Relaxed structures: amorphous Mg0.6Nb0.4O1.16N0.29 on GaN

The learned potential PET-MAD made the insulator by melting and quenching. DFT then relaxed each cell, the stacks only partly.

A periodic stack with two interfaces, and hydrogen caps where the channel is cut (Ga120H18Mg30N136Nb20O65), relaxed in r2SCAN:
389
Lattice="9.5674 5.5237 0 -9.5674 5.5237 0 0 0 46.5199" pbc="T T T"
Ga -4.785 2.788 0.081
Ga 1.601 2.806 0.117
Ga -6.361 5.515 0.053
Ga -3.179 5.533 0.14
Ga 3.168 5.537 0.096
Ga 0.011 5.582 0.059
N -3.192 1.869 0.63
N -0.001 1.882 0.646
N 3.221 1.859 0.593
N -7.987 4.638 0.634
N 4.779 4.567 0.56
N 7.959 4.667 0.607
N -3.178 7.402 0.591
N 0.019 7.421 0.62
N -4.781 4.623 0.703
N -1.569 4.647 0.682
N 1.572 4.628 0.712
N 3.178 7.391 0.682
Ga 4.797 4.59 2.533
Ga 7.966 4.617 2.548
Ga -0.006 1.841 2.592
Ga -4.786 4.602 2.632
Ga -1.587 4.602 2.615
Ga 1.59 4.609 2.634
Ga -6.359 7.373 2.57
Ga -3.19 7.385 2.559
Ga 0 7.38 2.577
Ga 3.183 7.371 2.613
Ga 6.381 7.357 2.569
Ga 1.585 10.131 2.585
N 0 0 3.237
N -4.784 2.762 3.237
N -1.595 2.762 3.237
N 1.595 2.762 3.237
N 4.784 2.762 3.237
N -6.378 5.524 3.237
N -3.189 5.524 3.237
N 0 5.524 3.237
N 3.189 5.524 3.237
N 6.378 5.524 3.237
N -1.595 8.286 3.237
N 1.595 8.286 3.237
Ga 0 0 5.194
Ga -4.784 2.762 5.194
Ga -1.595 2.762 5.194
Ga 1.595 2.762 5.194
Ga 4.784 2.762 5.194
Ga -6.378 5.524 5.194
Ga -3.189 5.524 5.194
Ga 0 5.524 5.194
Ga 3.189 5.524 5.194
Ga 6.378 5.524 5.194
Ga -1.595 8.286 5.194
Ga 1.595 8.286 5.194
N -3.189 1.841 5.835
N 0 1.841 5.835
N 3.189 1.841 5.835
N -7.973 4.603 5.835
N -4.784 4.603 5.835
N -1.595 4.603 5.835
N 1.595 4.603 5.835
N 4.784 4.603 5.835
N 7.973 4.603 5.835
N -3.189 7.365 5.835
N 0 7.365 5.835
N 3.189 7.365 5.835
Ga -3.189 1.841 7.792
Ga 0 1.841 7.792
Ga 3.189 1.841 7.792
Ga -7.973 4.603 7.792
Ga -4.784 4.603 7.792
Ga -1.595 4.603 7.792
Ga 1.595 4.603 7.792
Ga 4.784 4.603 7.792
Ga 7.973 4.603 7.792
Ga -3.189 7.365 7.792
Ga 0 7.365 7.792
Ga 3.189 7.365 7.792
N 0 0 8.432
N -4.784 2.762 8.432
N -1.595 2.762 8.432
N 1.595 2.762 8.432
N 4.784 2.762 8.432
N -6.378 5.524 8.432
N -3.189 5.524 8.432
N 0 5.524 8.432
N 3.189 5.524 8.432
N 6.378 5.524 8.432
N -1.595 8.286 8.432
N 1.595 8.286 8.432
Ga 0 0 10.389
Ga -4.784 2.762 10.389
Ga -1.595 2.762 10.389
Ga 1.595 2.762 10.389
Ga 4.784 2.762 10.389
Ga -6.378 5.524 10.389
Ga -3.189 5.524 10.389
Ga 0 5.524 10.389
Ga 3.189 5.524 10.389
Ga 6.378 5.524 10.389
Ga -1.595 8.286 10.389
Ga 1.595 8.286 10.389
N -3.189 1.841 11.029
N 0 1.841 11.029
N 3.189 1.841 11.029
N -7.973 4.603 11.029
N -4.784 4.603 11.029
N -1.595 4.603 11.029
N 1.595 4.603 11.029
N 4.784 4.603 11.029
N 7.973 4.603 11.029
N -3.189 7.365 11.029
N 0 7.365 11.029
N 3.189 7.365 11.029
H -3.189 1.841 12.049
H 0 1.841 12.049
H 3.189 1.841 12.049
H -7.973 4.603 12.049
H -1.595 4.603 12.049
H 4.784 4.603 12.049
H -3.189 7.365 12.049
H 0 7.365 12.049
H 3.189 7.365 12.049
H -3.189 1.841 16.009
H 0 1.841 16.009
H 3.189 1.841 16.009
H -7.973 4.603 16.009
H -1.595 4.603 16.009
H 4.784 4.603 16.009
H -3.189 7.365 16.009
H 0 7.365 16.009
H 3.189 7.365 16.009
N -3.189 1.841 17.029
N 0 1.841 17.029
N 3.189 1.841 17.029
N -7.973 4.603 17.029
N -4.784 4.603 17.029
N -1.595 4.603 17.029
N 1.595 4.603 17.029
N 4.784 4.603 17.029
N 7.973 4.603 17.029
N -3.189 7.365 17.029
N 0 7.365 17.029
N 3.189 7.365 17.029
Ga 0 0 17.669
Ga -4.784 2.762 17.669
Ga -1.595 2.762 17.669
Ga 1.595 2.762 17.669
Ga 4.784 2.762 17.669
Ga -6.378 5.524 17.669
Ga -3.189 5.524 17.669
Ga 0 5.524 17.669
Ga 3.189 5.524 17.669
Ga 6.378 5.524 17.669
Ga -1.595 8.286 17.669
Ga 1.595 8.286 17.669
N 0 0 19.626
N -4.784 2.762 19.626
N -1.595 2.762 19.626
N 1.595 2.762 19.626
N 4.784 2.762 19.626
N -6.378 5.524 19.626
N -3.189 5.524 19.626
N 0 5.524 19.626
N 3.189 5.524 19.626
N 6.378 5.524 19.626
N -1.595 8.286 19.626
N 1.595 8.286 19.626
Ga -3.189 1.841 20.266
Ga 0 1.841 20.266
Ga 3.189 1.841 20.266
Ga -7.973 4.603 20.266
Ga -4.784 4.603 20.266
Ga -1.595 4.603 20.266
Ga 1.595 4.603 20.266
Ga 4.784 4.603 20.266
Ga 7.973 4.603 20.266
Ga -3.189 7.365 20.266
Ga 0 7.365 20.266
Ga 3.189 7.365 20.266
N -3.189 1.841 22.223
N 0 1.841 22.223
N 3.189 1.841 22.223
N -7.973 4.603 22.223
N -4.784 4.603 22.223
N -1.595 4.603 22.223
N 1.595 4.603 22.223
N 4.784 4.603 22.223
N 7.973 4.603 22.223
N -3.189 7.365 22.223
N 0 7.365 22.223
N 3.189 7.365 22.223
Ga 0 0 22.863
Ga -4.784 2.762 22.863
Ga -1.595 2.762 22.863
Ga 1.595 2.762 22.863
Ga 4.784 2.762 22.863
Ga -6.378 5.524 22.863
Ga -3.189 5.524 22.863
Ga 0 5.524 22.863
Ga 3.189 5.524 22.863
Ga 6.378 5.524 22.863
Ga -1.595 8.286 22.863
Ga 1.595 8.286 22.863
N 0 0 24.82
N -4.784 2.762 24.82
N -1.595 2.762 24.82
N 1.595 2.762 24.82
N 4.784 2.762 24.82
N -6.378 5.524 24.82
N -3.189 5.524 24.82
N 0 5.524 24.82
N 3.189 5.524 24.82
N 6.378 5.524 24.82
N -1.595 8.286 24.82
N 1.595 8.286 24.82
Ga -0.003 7.36 25.444
Ga -3.184 1.841 25.465
Ga -0.004 1.844 25.473
Ga 3.188 1.842 25.467
Ga -4.784 4.603 25.474
Ga -1.598 4.597 25.483
Ga 1.594 4.598 25.47
Ga 4.783 4.599 25.451
Ga -3.191 7.358 25.466
Ga 3.193 7.363 25.455
Ga -1.593 10.126 25.461
Ga 1.597 10.121 25.472
N -0.006 1.822 27.422
N -4.795 4.585 27.435
N -1.601 4.57 27.447
N 1.598 4.573 27.435
N 4.78 4.575 27.4
N -6.377 7.347 27.422
N -3.195 7.33 27.414
N -0.009 7.33 27.374
N 3.205 7.333 27.398
N 6.389 7.336 27.407
N -1.585 10.107 27.418
N 1.604 10.081 27.446
Ga -0.004 5.505 28.031
Ga 3.197 5.5 28.018
Ga 6.372 5.496 28.012
Ga -1.588 8.245 28.028
Ga 1.601 8.209 28.032
Ga -4.778 8.26 28.04
Ga 0.012 11.031 28.036
Ga -1.605 2.724 28.117
Ga 1.586 2.72 28.086
Ga -6.381 5.506 28.055
Ga -3.196 5.49 28.1
Ga 4.792 8.264 28.059
O 1.451 7.883 29.834
O 1.564 2.63 29.935
O 4.83 2.79 29.919
O -3.245 5.436 29.946
O 6.288 5.355 29.895
O -9.48 5.483 29.914
O 0.041 5.467 29.905
O 3.239 5.458 29.926
O -6.457 5.696 29.935
N 4.913 8.043 29.924
N -1.67 8.251 29.932
O -1.608 2.647 29.968
Mg 0.112 9.042 30.819
Mg -0.087 3.588 30.945
Mg 3.141 3.586 30.928
Mg 7.969 6.405 30.93
Nb -3.042 9.013 30.941
Mg -4.759 6.232 30.975
Mg -1.688 6.253 30.983
Nb 4.7 6.605 30.971
Mg -3.103 3.688 31.083
Nb -7.909 6.221 31.134
Nb 1.483 6.282 31.124
O 1.539 4.525 31.946
O -1.534 4.58 32.036
O 3.071 7.09 32.016
O -3.384 7.455 32.01
O 0.158 1.653 32.09
O 4.929 4.475 32.116
O 7.821 4.591 32.117
O 6.245 6.904 32.066
O 0.304 7.292 32.113
O 3.022 1.862 32.201
N 1.31 10.179 32.163
O -4.555 4.707 32.447
Mg -4.806 8.002 33.342
Mg 1.974 8.304 33.352
Mg 1.334 2.616 33.516
Nb 6.119 5.371 33.632
Nb -0.048 10.732 33.629
Mg -1.372 4.72 33.924
Nb -4.638 4.674 34.304
N 7.818 6.127 34.361
O 1.204 0.727 34.528
O 5.821 3.712 34.495
O 5.016 6.458 34.471
O -0.361 3.121 34.636
N 0.249 9.12 34.618
O -4.519 6.513 34.691
O 2.183 6.758 34.695
O -6.294 3.708 34.762
N -3.093 3.663 34.823
O 2.32 3.659 34.916
O -0.29 5.976 35.014
Nb -1.745 2.266 35.462
Nb 1.728 5.296 35.746
Mg 3.878 7.313 35.716
Mg -7.849 4.712 35.85
Nb -0.239 7.686 35.918
Mg -3.819 8.173 36.109
Mg 2.305 2.428 36.53
O -1.903 7.813 36.652
O 3.27 5.576 36.783
N -1.021 1.058 37.027
O -5.089 4.577 36.983
O 0.916 6.752 37.104
O 1.058 3.92 37.218
O -7.754 6.17 37.202
O 5.375 7.208 37.206
O -5.409 7.549 37.217
N -1.972 3.546 37.343
O 0.459 9.325 37.369
Nb -3.845 3.476 37.822
N 5.828 4.13 37.835
Mg 6.831 5.897 38.036
Mg -6.082 5.826 38.104
Nb 0.11 0.202 38.274
Nb -0.39 3.645 38.44
Mg -1.677 8.603 38.622
Nb 4.088 5.727 38.678
Mg 1.279 7.786 38.743
Nb -4.615 8.337 38.853
N 3.119 7.16 39.252
O 0.094 2.093 39.433
N 8.25 5.017 39.452
O -4.073 3.691 39.586
N 3.702 4.095 39.628
O -0.767 4.92 39.631
O -3.037 7.539 39.595
O -7.987 4.99 39.717
O 5.751 6.297 39.791
O -5.726 6.654 39.797
O -0.275 7.848 39.889
Mg -1.633 6.521 40.626
Mg 4.537 7.827 40.619
Mg 0.276 9.443 40.875
Nb 7.175 5.342 41.13
Nb -6.812 5.82 41.169
Mg 0.083 2.459 41.464
Mg 3.748 3.639 41.629
O 5.702 4.337 41.798
O -1.671 1.394 41.886
N 2.016 1.77 41.991
O -1.211 9.756 42.148
O 1.635 9.825 42.32
O 2.641 4.943 42.4
N -5.397 5.127 42.351
O -2.548 6.201 42.393
O 3.848 7.766 42.403
O 0.015 4.059 42.574
Nb -6.335 3.669 43.526
Nb -4.106 6.225 43.495
Mg -3.031 9.294 43.706
Nb 1.488 4.552 43.758
Mg -1.496 4.67 43.768
Mg 0.038 9.449 43.803
Mg -1.686 1.188 43.946
Mg 4.428 6.422 43.854
Mg 1.806 1.109 43.969
N -4.524 7.879 44.301
N 6.231 5.649 44.449
O 0.079 0.263 44.593
O -1.464 8.55 44.646
O 1.682 8.62 44.63
O -1.562 2.936 44.693
O 1.754 2.922 44.742
O -6.291 5.46 44.704
O 0.074 5.535 44.711
O -3.196 5.25 44.806
O 2.879 5.607 44.809
O 4.422 8.358 44.779
Ga 6.346 5.561 46.32
Ga -4.761 8.259 46.281
Ga -1.574 8.347 46.442
Ga -0.015 0.055 46.494
Ga -1.605 2.823 46.502
Ga 1.621 8.317 46.496

A periodic stack with two interfaces, and hydrogen caps where the channel is cut (Ga120H18Mg30N136Nb20O65), relaxed in r2SCAN:
389
Lattice="9.5674 5.5237 0 -9.5674 5.5237 0 0 0 46.6431" pbc="T T T"
Ga 6.396 5.561 -0.001
Ga 1.612 8.327 0.011
Ga -0.004 0.005 0.094
Ga -1.616 2.812 0.1
Ga -3.175 5.55 0.056
Ga 1.603 2.791 0.33
N 3.205 1.871 0.64
N -4.77 4.615 0.64
N 1.601 4.646 0.613
N 4.779 4.635 0.591
N -1.555 4.656 0.641
N -3.183 7.397 0.63
N 0 7.407 0.636
N 3.206 7.397 0.641
N -3.204 1.874 0.659
N -0.002 1.873 0.678
N 7.963 4.608 0.664
N -7.952 4.652 0.655
Ga -0.014 1.836 2.647
Ga -7.965 4.604 2.596
Ga -4.78 4.593 2.576
Ga -1.587 4.619 2.594
Ga 1.596 4.637 2.605
Ga 4.782 4.608 2.554
Ga -6.354 7.357 2.615
Ga -3.183 7.375 2.57
Ga -0.005 7.377 2.568
Ga 3.197 7.374 2.569
Ga 6.361 7.366 2.588
Ga -1.606 10.116 2.591
N 0 0 3.237
N -4.784 2.762 3.237
N -1.595 2.762 3.237
N 1.595 2.762 3.237
N 4.784 2.762 3.237
N -6.378 5.524 3.237
N -3.189 5.524 3.237
N 0 5.524 3.237
N 3.189 5.524 3.237
N 6.378 5.524 3.237
N -1.595 8.286 3.237
N 1.595 8.286 3.237
Ga 0 0 5.194
Ga -4.784 2.762 5.194
Ga -1.595 2.762 5.194
Ga 1.595 2.762 5.194
Ga 4.784 2.762 5.194
Ga -6.378 5.524 5.194
Ga -3.189 5.524 5.194
Ga 0 5.524 5.194
Ga 3.189 5.524 5.194
Ga 6.378 5.524 5.194
Ga -1.595 8.286 5.194
Ga 1.595 8.286 5.194
N -3.189 1.841 5.835
N 0 1.841 5.835
N 3.189 1.841 5.835
N -7.973 4.603 5.835
N -4.784 4.603 5.835
N -1.595 4.603 5.835
N 1.595 4.603 5.835
N 4.784 4.603 5.835
N 7.973 4.603 5.835
N -3.189 7.365 5.835
N 0 7.365 5.835
N 3.189 7.365 5.835
Ga -3.189 1.841 7.792
Ga 0 1.841 7.792
Ga 3.189 1.841 7.792
Ga -7.973 4.603 7.792
Ga -4.784 4.603 7.792
Ga -1.595 4.603 7.792
Ga 1.595 4.603 7.792
Ga 4.784 4.603 7.792
Ga 7.973 4.603 7.792
Ga -3.189 7.365 7.792
Ga 0 7.365 7.792
Ga 3.189 7.365 7.792
N 0 0 8.432
N -4.784 2.762 8.432
N -1.595 2.762 8.432
N 1.595 2.762 8.432
N 4.784 2.762 8.432
N -6.378 5.524 8.432
N -3.189 5.524 8.432
N 0 5.524 8.432
N 3.189 5.524 8.432
N 6.378 5.524 8.432
N -1.595 8.286 8.432
N 1.595 8.286 8.432
Ga 0 0 10.389
Ga -4.784 2.762 10.389
Ga -1.595 2.762 10.389
Ga 1.595 2.762 10.389
Ga 4.784 2.762 10.389
Ga -6.378 5.524 10.389
Ga -3.189 5.524 10.389
Ga 0 5.524 10.389
Ga 3.189 5.524 10.389
Ga 6.378 5.524 10.389
Ga -1.595 8.286 10.389
Ga 1.595 8.286 10.389
N -3.189 1.841 11.029
N 0 1.841 11.029
N 3.189 1.841 11.029
N -7.973 4.603 11.029
N -4.784 4.603 11.029
N -1.595 4.603 11.029
N 1.595 4.603 11.029
N 4.784 4.603 11.029
N 7.973 4.603 11.029
N -3.189 7.365 11.029
N 0 7.365 11.029
N 3.189 7.365 11.029
H -3.189 1.841 12.049
H 0 1.841 12.049
H 3.189 1.841 12.049
H -7.973 4.603 12.049
H -1.595 4.603 12.049
H 4.784 4.603 12.049
H -3.189 7.365 12.049
H 0 7.365 12.049
H 3.189 7.365 12.049
H -3.189 1.841 16.009
H 0 1.841 16.009
H 3.189 1.841 16.009
H -7.973 4.603 16.009
H -1.595 4.603 16.009
H 4.784 4.603 16.009
H -3.189 7.365 16.009
H 0 7.365 16.009
H 3.189 7.365 16.009
N -3.189 1.841 17.029
N 0 1.841 17.029
N 3.189 1.841 17.029
N -7.973 4.603 17.029
N -4.784 4.603 17.029
N -1.595 4.603 17.029
N 1.595 4.603 17.029
N 4.784 4.603 17.029
N 7.973 4.603 17.029
N -3.189 7.365 17.029
N 0 7.365 17.029
N 3.189 7.365 17.029
Ga 0 0 17.669
Ga -4.784 2.762 17.669
Ga -1.595 2.762 17.669
Ga 1.595 2.762 17.669
Ga 4.784 2.762 17.669
Ga -6.378 5.524 17.669
Ga -3.189 5.524 17.669
Ga 0 5.524 17.669
Ga 3.189 5.524 17.669
Ga 6.378 5.524 17.669
Ga -1.595 8.286 17.669
Ga 1.595 8.286 17.669
N 0 0 19.626
N -4.784 2.762 19.626
N -1.595 2.762 19.626
N 1.595 2.762 19.626
N 4.784 2.762 19.626
N -6.378 5.524 19.626
N -3.189 5.524 19.626
N 0 5.524 19.626
N 3.189 5.524 19.626
N 6.378 5.524 19.626
N -1.595 8.286 19.626
N 1.595 8.286 19.626
Ga -3.189 1.841 20.266
Ga 0 1.841 20.266
Ga 3.189 1.841 20.266
Ga -7.973 4.603 20.266
Ga -4.784 4.603 20.266
Ga -1.595 4.603 20.266
Ga 1.595 4.603 20.266
Ga 4.784 4.603 20.266
Ga 7.973 4.603 20.266
Ga -3.189 7.365 20.266
Ga 0 7.365 20.266
Ga 3.189 7.365 20.266
N -3.189 1.841 22.223
N 0 1.841 22.223
N 3.189 1.841 22.223
N -7.973 4.603 22.223
N -4.784 4.603 22.223
N -1.595 4.603 22.223
N 1.595 4.603 22.223
N 4.784 4.603 22.223
N 7.973 4.603 22.223
N -3.189 7.365 22.223
N 0 7.365 22.223
N 3.189 7.365 22.223
Ga 0 0 22.863
Ga -4.784 2.762 22.863
Ga -1.595 2.762 22.863
Ga 1.595 2.762 22.863
Ga 4.784 2.762 22.863
Ga -6.378 5.524 22.863
Ga -3.189 5.524 22.863
Ga 0 5.524 22.863
Ga 3.189 5.524 22.863
Ga 6.378 5.524 22.863
Ga -1.595 8.286 22.863
Ga 1.595 8.286 22.863
N 0 0 24.82
N -4.784 2.762 24.82
N -1.595 2.762 24.82
N 1.595 2.762 24.82
N 4.784 2.762 24.82
N -6.378 5.524 24.82
N -3.189 5.524 24.82
N 0 5.524 24.82
N 3.189 5.524 24.82
N 6.378 5.524 24.82
N -1.595 8.286 24.82
N 1.595 8.286 24.82
Ga 4.78 4.606 25.447
Ga 6.378 7.362 25.446
Ga -0.001 1.837 25.462
Ga -4.786 4.601 25.473
Ga -1.599 4.609 25.496
Ga 1.592 4.605 25.466
Ga 7.971 4.603 25.467
Ga -6.383 7.357 25.482
Ga -3.188 7.361 25.467
Ga 0.006 7.359 25.461
Ga 3.186 7.362 25.47
Ga 1.596 10.122 25.462
N -0.007 1.821 27.407
N -4.803 4.568 27.415
N 1.58 4.59 27.409
N 4.759 4.591 27.373
N 0.011 7.329 27.405
N 3.177 7.335 27.431
N 6.378 7.338 27.374
N -3.19 7.354 27.415
N -1.607 10.104 27.425
N 1.588 10.094 27.391
N -1.615 4.604 27.486
N -6.396 7.329 27.475
Ga -1.606 2.736 28.013
Ga 1.57 2.755 28.048
Ga 4.776 2.759 27.997
Ga 6.355 5.495 28.042
Ga 4.788 8.241 28.012
Ga -1.571 8.26 28.011
Ga -6.396 5.467 28.089
Ga -3.245 5.517 28.129
Ga 0.003 5.505 28.099
Ga 3.177 5.489 28.055
Ga 1.583 8.262 28.053
Ga -0.007 11.017 28.06
O 4.915 2.973 29.838
O -1.691 2.486 29.864
O 1.365 2.951 29.884
O -6.483 5.127 29.934
N -9.355 5.427 29.92
O 3.157 5.423 29.921
N 6.148 5.572 29.92
O -3.603 5.662 29.908
O -1.457 7.987 29.852
O 4.847 8.139 29.878
O 1.572 8.218 29.935
O 0.186 5.547 29.971
Mg -3.166 7.379 30.688
Mg -4.778 4.375 30.79
Mg 3.148 7.239 30.885
Nb 6.465 7.201 30.912
Nb 1.465 10.068 30.899
Mg -0.068 1.731 30.964
Nb 4.889 4.468 31.075
Nb 1.508 4.405 31.181
Nb -0.322 7.179 31.225
O 3.146 4.035 32.006
O 1.409 6.257 32.025
O 6.076 3.516 32.142
O 4.946 6.303 32.078
O 3.336 8.911 32.058
O -1.84 1.139 32.172
O 0.33 3.361 32.234
N -1.721 6.549 32.196
O -3.578 3.543 32.291
O -8.159 5.807 32.331
O 0.371 8.751 32.361
Mg -2.069 4.577 33.336
Mg 6.312 5.892 33.586
Mg -3.113 7.57 33.597
Nb -5.115 3.12 33.655
Mg -6.706 6.068 33.698
Mg 1.372 7.341 33.714
O -5.326 7.503 33.664
Mg 0.086 10.47 33.875
Mg 0.558 2.479 34.018
O 3.164 7.462 34.398
O -5.526 4.722 34.496
O -3.06 5.766 34.584
O 5.763 7.585 34.596
O 1.287 0.859 34.769
N 4.943 4.616 34.911
N 7.96 5.814 34.892
Nb 3.73 3.22 35.007
N -1.049 3.422 35.037
N 1.878 3.835 35.006
N 0.105 6.448 35.074
O -2.159 8.405 35.069
O 0.521 9.338 35.562
Mg 4.278 6.431 35.717
Nb 0.298 4.626 35.773
Nb -1.883 1.69 36.021
Mg 6.67 4.491 36.016
Nb -4.142 5.709 36.093
Nb -0.619 7.916 36.062
O -5.411 7.341 36.357
Mg -8.576 5.589 36.484
O -4.161 4.071 36.864
N 6.213 6.484 37.118
O -0.444 1.22 37.405
N 3.326 5.82 37.466
N -3.087 6.512 37.462
O 0.223 4.549 37.629
O -1.996 9.403 37.621
O -7.1 5.371 37.708
O -0.571 7.308 37.818
O 2.384 3.059 38.445
Mg -5.71 7.332 38.363
Nb 4.871 6.247 38.618
Nb -2.537 7.85 38.65
Mg -3.938 3.983 38.813
Mg 7.984 5.533 38.785
Mg 0.634 2.26 38.936
Nb 2.219 4.957 38.854
Mg -0.666 5.501 39.178
O 4.597 7.92 39.396
O -4.255 8.176 39.401
Nb -6.883 4.951 39.507
O -5.06 5.469 39.583
O 6.218 5.239 39.675
O 1.144 6.38 39.694
O -2.353 4.271 39.862
N 3.61 5.311 40.037
O -1.714 6.993 40.148
N -7.914 6.361 40.223
O 2.027 8.876 40.174
O -0.518 9.903 40.18
O -1.263 1.436 40.256
N 0.336 3.85 40.304
Mg 2.95 7.224 40.629
Mg 0.153 7.971 40.557
Mg 4.93 4.013 40.764
Nb -1.127 3.299 41.145
Mg -3.185 5.707 41.2
Nb -9.299 5.659 41.389
Mg 6.749 5.899 41.425
O 5.366 4.845 42.417
O -1.77 4.654 42.461
O -0.207 1.83 42.558
N -4.747 4.93 42.566
O -3.264 7.276 42.641
O 3.096 7.331 42.579
O 0.179 7.421 42.56
O 1.302 10.23 42.573
O -2.932 1.881 42.69
O 8.138 5.031 42.651
Mg -6.343 3.894 43.588
Mg 4.765 6.412 43.623
Mg -1.413 6.453 43.562
Mg -3.188 3.664 43.677
Mg 6.316 3.662 43.693
Nb -4.533 6.281 43.778
Nb 1.629 6.862 43.793
Mg -0.084 9.332 43.789
Nb -1.493 1.125 43.879
O -4.765 2.8 44.69
O 0.174 5.794 44.743
O 3.069 5.775 44.745
O -1.603 8.338 44.702
O -3.075 5.481 44.825
O -6.129 5.609 44.816
O 6.477 5.645 44.795
O -4.704 8.197 44.752
N 1.628 8.421 44.775
O -1.667 2.733 44.908
O 9.35 5.621 44.921
Ga -4.786 2.786 46.521
Ga -1.594 8.309 46.544
Ga 4.798 2.797 46.558
Ga -6.358 5.546 46.625
Ga 0.016 5.59 46.569
Ga 3.203 5.579 46.567
